Relaxed crystal structures

BaFeTe3 (Amm2), relaxed in r2SCAN:
{"group": "Amm2", "cell": {"a": 4.11, "b": 8.054, "c": 9.628}, "sites": [["Ba", "2a", 0, 0, 0], ["Fe", "2a", 0, 0, 0.3792], ["Te", "2b", 0.5, 0, 0.5467], ["Te", "4e", 0.5, 0.231, 0.2796]]}

BaFeTe3 (P42/m), relaxed in r2SCAN:
{"group": "P4_2/m", "cell": {"a": 7.528, "c": 6.045}, "sites": [["Ba", "2c", 0, 0.5, 0], ["Fe", "2e", 0, 0, 0.25], ["Te", "2f", 0.5, 0.5, 0.25], ["Te", "4j", 0.2539, 0.0976, 0]]}

BaFeTe3 (P21/c), relaxed in r2SCAN:
{"group": "P2_1/c", "cell": {"a": 7.442, "b": 13.6, "c": 6.574, "beta": 83.24}, "sites": [["Ba", "4e", 0.3446, 0.8805, 0.3168], ["Fe", "4e", 0.1349, 0.2218, 0.3263], ["Te", "4e", 0.9328, 0.1508, 0.0732], ["Te", "4e", 0.4586, 0.3613, 0.7211], ["Te", "4e", 0.174, 0.3976, 0.1442]]}

BaMgTe3 (P21/c), relaxed in r2SCAN:
{"group": "P2_1/c", "cell": {"a": 8.767, "b": 11.837, "c": 7.772, "beta": 108.4}, "sites": [["Ba", "4e", 0.1974, 0.9459, 0.3276], ["Mg", "4e", 0.2161, 0.2923, 0.3882], ["Te", "4e", 0.9837, 0.1863, 0.0956], ["Te", "4e", 0.4221, 0.1561, 0.6519], ["Te", "4e", 0.2319, 0.5192, 0.2859]]}

BaFeTe3 (P21/c), relaxed in r2SCAN:
{"group": "P2_1/c", "cell": {"a": 7.612, "b": 11.811, "c": 7.466, "beta": 98.24}, "sites": [["Ba", "4e", 0.253, 0.9904, 0.2559], ["Fe", "4e", 0.1771, 0.3038, 0.332], ["Te", "4e", 0.9387, 0.2062, 0.0832], ["Te", "4e", 0.4095, 0.2068, 0.5787], ["Te", "4e", 0.2403, 0.5116, 0.2518]]}

BaFeTe3 (P1), relaxed in r2SCAN:
{"group": "P1", "cell": {"a": 7.286, "b": 7.55, "c": 26.468, "alpha": 93.58, "beta": 94.3, "gamma": 90.03}, "sites": [["Ba", "1a", 0, 0, 0], ["Ba", "1a", 0.0443, 0.0352, 0.1654], ["Ba", "1a", 0.0896, 0.0717, 0.3312], ["Ba", "1a", 0.1349, 0.1079, 0.497], ["Ba", "1a", 0.1791, 0.1447, 0.6622], ["Ba", "1a", 0.5417, 0.5333, 0.1553], ["Ba", "1a", 0.5896, 0.5716, 0.3312], ["Ba", "1a", 0.6375, 0.6103, 0.507], ["Fe", "1a", 0.2072, 0.4628, 0.8351], ["Fe", "1a", 0.2072, 0.9632, 0.8352], ["Fe", "1a", 0.4551, 0.1861, 0.8299], ["Fe", "1a", 0.4554, 0.6876, 0.8301], ["Fe", "1a", 0.7224, 0.9603, 0.8325], ["Fe", "1a", 0.724, 0.4585, 0.8321], ["Fe", "1a", 0.969, 0.1836, 0.8266], ["Fe", "1a", 0.97, 0.6841, 0.8269], ["Te", "1a", 0.0357, 0.7682, 0.5843], ["Te", "1a", 0.1434, 0.6576, 0.078], ["Te", "1a", 0.2047, 0.4244, 0.2464], ["Te", "1a", 0.2304, 0.2305, 0.9025], ["Te", "1a", 0.2321, 0.7272, 0.9025], ["Te", "1a", 0.2508, 0.719, 0.4159], ["Te", "1a", 0.2817, 0.4861, 0.5843], ["Te", "1a", 0.3807, 0.1415, 0.0789], ["Te", "1a", 0.4384, 0.9154, 0.247], ["Te", "1a", 0.4454, 0.9176, 0.763], ["Te", "1a", 0.4464, 0.4211, 0.7633], ["Te", "1a", 0.4843, 0.2277, 0.4154], ["Te", "1a", 0.5179, 0.0012, 0.5837], ["Te", "1a", 0.6615, 0.8907, 0.0786], ["Te", "1a", 0.6949, 0.191, 0.2469], ["Te", "1a", 0.731, 0.2283, 0.8994], ["Te", "1a", 0.733, 0.7247, 0.899], ["Te", "1a", 0.7409, 0.9524, 0.4154], ["Te", "1a", 0.7983, 0.2523, 0.5834], ["Te", "1a", 0.8979, 0.3751, 0.078], ["Te", "1a", 0.9283, 0.6817, 0.2464], ["Te", "1a", 0.9449, 0.9167, 0.7595], ["Te", "1a", 0.947, 0.4202, 0.7594], ["Te", "1a", 0.9746, 0.4614, 0.4159]]}

BaFeTe3 (P1), relaxed in r2SCAN:
{"group": "P1", "cell": {"a": 7.292, "b": 7.523, "c": 51.249, "alpha": 88.38, "beta": 88.01, "gamma": 89.99}, "sites": [["Ba", "1a", 0, 0, 0], ["Ba", "1a", 0.0209, 0.016, 0.9146], ["Ba", "1a", 0.0416, 0.0323, 0.83], ["Ba", "1a", 0.063, 0.0491, 0.7425], ["Ba", "1a", 0.0843, 0.0658, 0.6557], ["Ba", "1a", 0.1055, 0.0825, 0.5689], ["Ba", "1a", 0.127, 0.0993, 0.4814], ["Ba", "1a", 0.1476, 0.1156, 0.3968], ["Ba", "1a", 0.1687, 0.132, 0.3114], ["Ba", "1a", 0.5196, 0.5151, 0.92], ["Ba", "1a", 0.5417, 0.5324, 0.8294], ["Ba", "1a", 0.563, 0.5491, 0.7428], ["Ba", "1a", 0.5843, 0.5658, 0.6557], ["Ba", "1a", 0.6056, 0.5826, 0.5686], ["Ba", "1a", 0.6268, 0.5992, 0.482], ["Ba", "1a", 0.649, 0.6166, 0.3914], ["Fe", "1a", 0.1962, 0.9252, 0.2229], ["Fe", "1a", 0.1974, 0.4259, 0.2227], ["Fe", "1a", 0.2194, 0.4808, 0.0858], ["Fe", "1a", 0.2241, 0.981, 0.0857], ["Fe", "1a", 0.4364, 0.6505, 0.2261], ["Fe", "1a", 0.4403, 0.1508, 0.2262], ["Fe", "1a", 0.4779, 0.2086, 0.0876], ["Fe", "1a", 0.4784, 0.7094, 0.0877], ["Fe", "1a", 0.6903, 0.4232, 0.2237], ["Fe", "1a", 0.6927, 0.9239, 0.2238], ["Fe", "1a", 0.7311, 0.9817, 0.0854], ["Fe", "1a", 0.7353, 0.4819, 0.0855], ["Fe", "1a", 0.9472, 0.1514, 0.2256], ["Fe", "1a", 0.9512, 0.6517, 0.2254], ["Fe", "1a", 0.9752, 0.7064, 0.0888], ["Fe", "1a", 0.9765, 0.2072, 0.0885], ["Te", "1a", 0.0362, 0.4822, 0.3518], ["Te", "1a", 0.1322, 0.3655, 0.9595], ["Te", "1a", 0.1713, 0.6512, 0.8729], ["Te", "1a", 0.184, 0.4055, 0.7859], ["Te", "1a", 0.2042, 0.184, 0.1882], ["Te", "1a", 0.2039, 0.6842, 0.1881], ["Te", "1a", 0.2077, 0.6906, 0.6991], ["Te", "1a", 0.2289, 0.4409, 0.6123], ["Te", "1a", 0.2361, 0.7383, 0.0512], ["Te", "1a", 0.2366, 0.2421, 0.0509], ["Te", "1a", 0.2478, 0.7261, 0.5255], ["Te", "1a", 0.2776, 0.4803, 0.4385], ["Te", "1a", 0.2809, 0.7662, 0.3519], ["Te", "1a", 0.3686, 0.8829, 0.9592], ["Te", "1a", 0.4045, 0.1639, 0.8727], ["Te", "1a", 0.417, 0.9089, 0.7859], ["Te", "1a", 0.4347, 0.3938, 0.2608], ["Te", "1a", 0.4357, 0.8901, 0.2609], ["Te", "1a", 0.4406, 0.1916, 0.6991], ["Te", "1a", 0.4618, 0.9401, 0.6123], ["Te", "1a", 0.4687, 0.4491, 0.1219], ["Te", "1a", 0.4693, 0.9493, 0.1223], ["Te", "1a", 0.4808, 0.2227, 0.5255], ["Te", "1a", 0.5108, 0.9678, 0.4387], ["Te", "1a", 0.5172, 0.2487, 0.3522], ["Te", "1a", 0.6514, 0.1322, 0.9592], ["Te", "1a", 0.6577, 0.8845, 0.8727], ["Te", "1a", 0.6878, 0.1726, 0.7859], ["Te", "1a", 0.7018, 0.1832, 0.1891], ["Te", "1a", 0.7021, 0.6834, 0.1895], ["Te", "1a", 0.7067, 0.9234, 0.6991], ["Te", "1a", 0.728, 0.2082, 0.6123], ["Te", "1a", 0.7352, 0.7393, 0.0509], ["Te", "1a", 0.7366, 0.243, 0.0507], ["Te", "1a", 0.7516, 0.9589, 0.5255], ["Te", "1a", 0.7639, 0.2472, 0.4387], ["Te", "1a", 0.8, 0.9993, 0.3522], ["Te", "1a", 0.8874, 0.6495, 0.9596], ["Te", "1a", 0.8909, 0.3968, 0.8729], ["Te", "1a", 0.9207, 0.6761, 0.7859], ["Te", "1a", 0.9339, 0.3936, 0.26], ["Te", "1a", 0.9354, 0.8897, 0.2604], ["Te", "1a", 0.9396, 0.4243, 0.6991], ["Te", "1a", 0.9609, 0.7074, 0.6123], ["Te", "1a", 0.9675, 0.4483, 0.1234], ["Te", "1a", 0.9679, 0.9484, 0.1232], ["Te", "1a", 0.9845, 0.4555, 0.5255], ["Te", "1a", 0.9973, 0.7348, 0.4385]]}

BaFeTe3 (P-1), relaxed in r2SCAN:
{"group": "P-1", "cell": {"a": 7.417, "b": 8.62, "c": 43.502, "alpha": 87.13, "beta": 87.58, "gamma": 90.03}, "sites": [["Ba", "2i", 0.2396, 0.9894, 0.042], ["Ba", "2i", 0.2396, 0.4894, 0.042], ["Ba", "2i", 0.7189, 0.9683, 0.1255], ["Ba", "2i", 0.7189, 0.4683, 0.1255], ["Ba", "2i", 0.1979, 0.947, 0.2102], ["Ba", "2i", 0.1979, 0.4469, 0.2102], ["Ba", "2i", 0.6777, 0.9263, 0.2918], ["Ba", "2i", 0.6777, 0.4264, 0.2918], ["Fe", "2i", 0.8898, 0.8756, 0.4248], ["Fe", "2i", 0.398, 0.9099, 0.4248], ["Fe", "2i", 0.8897, 0.41, 0.4248], ["Fe", "2i", 0.398, 0.3758, 0.4248], ["Fe", "2i", 0.1791, 0.1441, 0.42], ["Fe", "2i", 0.6099, 0.1442, 0.4191], ["Fe", "2i", 0.111, 0.644, 0.4201], ["Fe", "2i", 0.6807, 0.6443, 0.4192], ["Te", "2i", 0.8798, 0.745, 0.0195], ["Te", "2i", 0.6105, 0.2451, 0.0195], ["Te", "2i", 0.5995, 0.7338, 0.0642], ["Te", "2i", 0.8687, 0.2337, 0.0642], ["Te", "2i", 0.0923, 0.7239, 0.1036], ["Te", "2i", 0.3563, 0.2238, 0.1036], ["Te", "2i", 0.3496, 0.7125, 0.1486], ["Te", "2i", 0.0767, 0.2125, 0.1486], ["Te", "2i", 0.8404, 0.7029, 0.1863], ["Te", "2i", 0.5674, 0.203, 0.1863], ["Te", "2i", 0.567, 0.6913, 0.2325], ["Te", "2i", 0.8177, 0.1913, 0.2326], ["Te", "2i", 0.0498, 0.6813, 0.2722], ["Te", "2i", 0.3155, 0.1812, 0.2722], ["Te", "2i", 0.3224, 0.6706, 0.3141], ["Te", "2i", 0.0219, 0.1708, 0.314], ["Te", "2i", 0.1539, 0.9029, 0.3843], ["Te", "2i", 0.6546, 0.9035, 0.3819], ["Te", "2i", 0.1539, 0.4031, 0.3843], ["Te", "2i", 0.6546, 0.4036, 0.3819], ["Te", "2i", 0.8836, 0.1345, 0.4575], ["Te", "2i", 0.3854, 0.1322, 0.4673], ["Te", "2i", 0.8812, 0.6318, 0.4673], ["Te", "2i", 0.388, 0.6347, 0.4575]]}

BaFeTe3 (Aea2), relaxed in r2SCAN:
{"group": "Aea2", "cell": {"a": 6.734, "b": 6.734, "c": 14.775}, "sites": [["Ba", "4a", 0, 0, 0.823], ["Fe", "4a", 0, 0, 0.0803], ["Te", "4a", 0, 0, 0.2555], ["Te", "8b", 0.1524, 0.6525, 0.0194]]}

BaFeTe3 (Pca21), relaxed in r2SCAN:
{"group": "Pca2_1", "cell": {"a": 6.867, "b": 56.257, "c": 6.86}, "sites": [["Fe", "4a", 0.5005, 0.0295, 0.0003], ["Fe", "4a", -0.0004, 0.0886, 0], ["Fe", "4a", 0.497, 0.1482, 0.0085], ["Fe", "4a", -0.013, 0.2047, 0.0027], ["Te", "4a", 0.6203, 0.044, 0.6163], ["Te", "4a", 0.3802, 0.0149, 0.3848], ["Te", "4a", 0.1193, 0.0738, 0.6155], ["Te", "4a", 0.8792, 0.1027, 0.3842], ["Te", "4a", 0.625, 0.1606, 0.6264], ["Te", "4a", 0.3778, 0.1335, 0.3863], ["Te", "4a", 0.1284, 0.1957, 0.621], ["Te", "4a", 0.8654, 0.2194, 0.3694], ["Te", "4a", 0.0017, 0.2775, -0.0625], ["Ba", "4a", 0.001, 0.28, 0.4389], ["Ba", "4a", 0.0002, 0.3415, -0.0625], ["Te", "4a", -0.0005, 0.3423, 0.4374], ["Te", "4a", 0.0002, 0.405, -0.0627], ["Ba", "4a", -0.0002, 0.4053, 0.4373], ["Ba", "4a", 0.0001, 0.4683, -0.0628], ["Te", "4a", -0.0001, 0.4684, 0.4372]]}

BaFeTe3 (Cmce), relaxed in r2SCAN:
{"group": "Cmce", "cell": {"a": 30.003, "b": 6.946, "c": 6.865}, "sites": [["Ba", "8d", 0.0843, 0, 0], ["Fe", "8d", 0.2885, 0, 0], ["Te", "8d", 0.3727, 0, 0], ["Te", "8e", 0.25, 0.2492, 0.25], ["Te", "8f", 0, 0.144, 0.6443]]}

BaFeTe3 (P-1), relaxed in r2SCAN:
{"group": "P-1", "cell": {"a": 6.933, "b": 7.472, "c": 7.44, "alpha": 71.44, "beta": 81.8, "gamma": 90.88}, "sites": [["Ba", "2i", 0.3256, 0.2555, 0.3793], ["Fe", "2i", 0.1685, 0.0075, 0.0217], ["Te", "2i", 0.1157, 0.8491, 0.7736], ["Te", "2i", 0.351, 0.3396, 0.8549], ["Te", "2i", 0.3034, 0.7721, 0.3161]]}

BaFeTe3 (P1), relaxed in r2SCAN:
{"group": "P1", "cell": {"a": 7.64, "b": 7.648, "c": 41.184, "alpha": 87.19, "beta": 87.25, "gamma": 90.35}, "sites": [["Ba", "1a", 0, 0, 0], ["Ba", "1a", 0.4977, 0.4728, 0.0014], ["Ba", "1a", 0.9643, 0.9494, 0.1093], ["Ba", "1a", 0.4639, 0.4616, 0.1093], ["Ba", "1a", 0.937, 0.9283, 0.2146], ["Ba", "1a", 0.4371, 0.4267, 0.2146], ["Ba", "1a", 0.9096, 0.8992, 0.3204], ["Ba", "1a", 0.4096, 0.3995, 0.3204], ["Ba", "1a", 0.8824, 0.8712, 0.4262], ["Ba", "1a", 0.3817, 0.3712, 0.4263], ["Ba", "1a", 0.852, 0.8429, 0.532], ["Ba", "1a", 0.357, 0.3428, 0.5322], ["Ba", "1a", 0.8423, 0.8187, 0.6375], ["Ba", "1a", 0.3097, 0.3189, 0.6392], ["Fe", "1a", 0.0807, 0.2916, 0.7349], ["Fe", "1a", 0.5557, 0.8095, 0.7353], ["Fe", "1a", 0.5637, 0.2874, 0.7345], ["Fe", "1a", 0.7945, 0.0382, 0.7348], ["Fe", "1a", 0.3313, 0.0532, 0.7354], ["Fe", "1a", 0.8042, 0.5431, 0.7354], ["Fe", "1a", 0.3138, 0.5214, 0.7367], ["Fe", "1a", 0.0257, 0.7497, 0.8999], ["Fe", "1a", 0.0269, 0.2342, 0.9], ["Fe", "1a", 0.5047, 0.7578, 0.899], ["Fe", "1a", 0.7936, 0.0042, 0.8986], ["Fe", "1a", 0.2608, -0.0181, 0.8993], ["Fe", "1a", 0.7721, 0.5096, 0.8993], ["Fe", "1a", 0.278, 0.5165, 0.8997], ["Te", "1a", 0.9908, 0.4752, 0.0114], ["Te", "1a", 0.4918, 0.9873, 0.0134], ["Te", "1a", 0.1739, 0.6647, 0.0542], ["Te", "1a", 0.7911, 0.281, 0.0584], ["Te", "1a", 0.2865, 0.1614, 0.0575], ["Te", "1a", 0.678, 0.7739, 0.0542], ["Te", "1a", 0.0811, 0.3112, 0.1615], ["Te", "1a", 0.8219, 0.5699, 0.162], ["Te", "1a", 0.5819, 0.0731, 0.1612], ["Te", "1a", 0.3212, 0.8124, 0.1618], ["Te", "1a", 0.0539, 0.544, 0.2674], ["Te", "1a", 0.7931, 0.2831, 0.2675], ["Te", "1a", 0.2938, 0.043, 0.2674], ["Te", "1a", 0.5532, 0.7838, 0.2674], ["Te", "1a", 0.0255, 0.2557, 0.3732], ["Te", "1a", 0.7661, 0.515, 0.3732], ["Te", "1a", 0.5263, 0.0158, 0.3732], ["Te", "1a", 0.2655, 0.7549, 0.3732], ["Te", "1a", -0.001, 0.4879, 0.4792], ["Te", "1a", 0.7382, 0.227, 0.4789], ["Te", "1a", 0.2383, -0.013, 0.4791], ["Te", "1a", 0.4977, 0.7278, 0.4789], ["Te", "1a", 0.97, 0.2021, 0.584], ["Te", "1a", 0.7095, 0.4599, 0.5855], ["Te", "1a", 0.4717, 0.9614, 0.585], ["Te", "1a", 0.2128, 0.6997, 0.5839], ["Te", "1a", 0.0741, 0.037, 0.6952], ["Te", "1a", 0.5765, 0.0669, 0.6866], ["Te", "1a", 0.069, 0.5609, 0.6943], ["Te", "1a", 0.567, 0.5687, 0.6918], ["Te", "1a", 0.7944, 0.7765, 0.7768], ["Te", "1a", 0.2884, 0.7756, 0.775], ["Te", "1a", 0.8194, 0.2787, 0.7772], ["Te", "1a", 0.3156, 0.2727, 0.7823], ["Te", "1a", 0.0406, -0.0009, 0.8526], ["Te", "1a", 0.5394, 0.027, 0.8599], ["Te", "1a", 0.0367, 0.4942, 0.8573], ["Te", "1a", 0.5394, 0.5201, 0.8576], ["Te", "1a", 0.7424, 0.7499, 0.9426], ["Te", "1a", 0.244, 0.7323, 0.9477], ["Te", "1a", 0.7636, 0.2499, 0.9414], ["Te", "1a", 0.2845, 0.2362, 0.9393]]}

BaFeTe3 (Cmcm), relaxed in r2SCAN:
{"group": "Cmcm", "cell": {"a": 6.784, "b": 14.433, "c": 7.259}, "sites": [["Ba", "4c", 0, 0.1916, 0.25], ["Fe", "4c", 0, 0.9347, 0.25], ["Te", "4c", 0, 0.7568, 0.25], ["Te", "8e", 0.2462, 0, 0]]}

BaFeTe3 (P-1), relaxed in r2SCAN:
{"group": "P-1", "cell": {"a": 4.523, "b": 8.128, "c": 10.244, "alpha": 85.01, "beta": 77.51, "gamma": 74.03}, "sites": [["Ba", "2i", 0.1145, 0.4798, 0.3123], ["Fe", "2i", 0.2217, 0.6361, 0.9516], ["Te", "2i", 0.1734, 0.859, 0.7577], ["Te", "2i", 0.3752, 0.7702, 0.4891], ["Te", "2i", 0.3847, 0.298, 0.9184]]}

BaFeTe3 (Aea2), relaxed in r2SCAN+rVV10:
{"group": "Aea2", "cell": {"a": 6.712, "b": 6.712, "c": 14.491}, "sites": [["Ba", "4a", 0, 0, 0.823], ["Fe", "4a", 0, 0, 0.0816], ["Te", "4a", 0, 0, 0.2591], ["Te", "8b", 0.1528, 0.6529, 0.0213]]}

FeTe2 (C2/m), relaxed in r2SCAN:
{"group": "C2/m", "cell": {"a": 6.92, "b": 3.693, "c": 6.04, "beta": 97.02}, "sites": [["Fe", "2a", 0, 0, 0], ["Te", "4i", 0.3463, 0, 0.2371]]}
